Relaxed crystal structures

HfGeS3 (Pnma), relaxed in r2SCAN:
{"group": "Pnma", "cell": {"a": 9.435, "b": 3.621, "c": 14.175}, "sites": [["Hf", "4c", 0.1525, 0.25, 0.0516], ["Ge", "4c", 0.4254, 0.75, 0.1562], ["S", "4c", 0.9816, 0.75, 0.106], ["S", "4c", 0.3233, 0.75, 0.9977], ["S", "4c", 0.273, 0.25, 0.21]]}

HfGeI6 (R3), relaxed in r2SCAN:
{"group": "R3", "cell": {"a": 7.381, "c": 20.969}, "sites": [["Hf", "3a", 0, 0, 0], ["Ge", "3a", 0, 0, 0.3336], ["I", "9b", 0.308, 0.3206, 0.0793], ["I", "9b", 1.0086, 0.3186, 0.9212]]}

HfGeBr6 (R3), relaxed in r2SCAN:
{"group": "R3", "cell": {"a": 6.902, "c": 19.282}, "sites": [["Hf", "3a", 0, 0, 0], ["Ge", "3a", 0, 0, 0.3341], ["Br", "9b", 0.3015, 0.3161, 0.0795], ["Br", "9b", 0.006, 0.3123, 0.922]]}

HfGeCl6 (R3), relaxed in r2SCAN:
{"group": "R3", "cell": {"a": 6.627, "c": 18.081}, "sites": [["Hf", "3a", 0, 0, 0], ["Ge", "3a", 0, 0, 0.3373], ["Cl", "9b", 0.2853, 0.3188, 0.0817], ["Cl", "9b", -0.0066, 0.3011, 0.9253]]}

CaHfGe2S6 (R3), relaxed in r2SCAN:
{"group": "R3", "cell": {"a": 6.506, "c": 19.74}, "sites": [["Hf", "3a", 0, 0, 0], ["Ca", "3a", 0, 0, 0.3312], ["Ge", "3a", 0, 0, 0.6075], ["Ge", "3a", 0, 0, 0.7253], ["S", "9b", 0.3145, 0.298, 0.0827], ["S", "9b", 0.9799, 0.2939, 0.9159]]}

HfGeBr4Cl2 (P1), relaxed in r2SCAN:
{"group": "P1", "cell": {"a": 6.848, "b": 6.818, "c": 7.391, "alpha": 116.67, "beta": 89.64, "gamma": 120.22}, "sites": [["Hf", "1a", 0, 0, 0], ["Ge", "1a", 0.3342, 0.6687, 0.0016], ["Cl", "1a", 0.3528, 0.4417, 0.2263], ["Cl", "1a", 0.9351, 0.1462, 0.7763], ["Br", "1a", 0.7507, 0.1342, 0.2415], ["Br", "1a", 0.0845, 0.8442, 0.2414], ["Br", "1a", 0.2339, 0.8327, 0.7631], ["Br", "1a", 0.6068, 0.5305, 0.7623]]}

HfGeS4 (C2/m), relaxed in r2SCAN:
{"group": "C2/m", "cell": {"a": 11.654, "b": 7.582, "c": 6.646, "beta": 90.55}, "sites": [["Hf", "4g", 0, 0.2524, 0], ["Ge", "4i", 0.2954, 0, 0.1702], ["S", "4i", 0.1011, 0, 0.1987], ["S", "4i", 0.3688, 0, 0.8564], ["S", "8j", 0.3689, 0.2414, 0.2959]]}

HfGeBr3Cl3 (R3), relaxed in r2SCAN:
{"group": "R3", "cell": {"a": 6.616, "c": 18.874}, "sites": [["Hf", "3a", 0, 0, 0], ["Ge", "3a", 0, 0, 0.4914], ["Br", "9b", 0.3254, 0.3187, 0.0936], ["Cl", "9b", 0.6875, 0.6966, 0.938]]}

HfGeBr4Cl2 (P1), relaxed in r2SCAN:
{"group": "P1", "cell": {"a": 6.858, "b": 6.838, "c": 7.515, "alpha": 116.37, "beta": 91.12, "gamma": 119.97}, "sites": [["Hf", "1a", 0, 0, 0], ["Ge", "1a", 0.3206, 0.6429, 0.9656], ["Cl", "1a", 0.369, 0.4263, 0.2008], ["Cl", "1a", 0.7796, 0.1386, 0.2013], ["Br", "1a", 0.9369, 0.1509, 0.7411], ["Br", "1a", 0.0708, 0.8268, 0.2192], ["Br", "1a", 0.2104, 0.8043, 0.7445], ["Br", "1a", 0.5934, 0.5324, 0.7396]]}

HfGeBr4Cl2 (Cm), relaxed in r2SCAN:
{"group": "Cm", "cell": {"a": 6.742, "b": 11.853, "c": 7.356, "beta": 97.09}, "sites": [["Hf", "2a", 0, 0, 0], ["Ge", "2a", 0.0073, 0, 0.465], ["Br", "2a", 0.3094, 0, 0.2871], ["Br", "4b", 0.8511, 0.1487, 0.2445], ["Br", "2a", 0.6732, 0, 0.7967], ["Cl", "4b", 0.1506, 0.15, 0.8618]]}
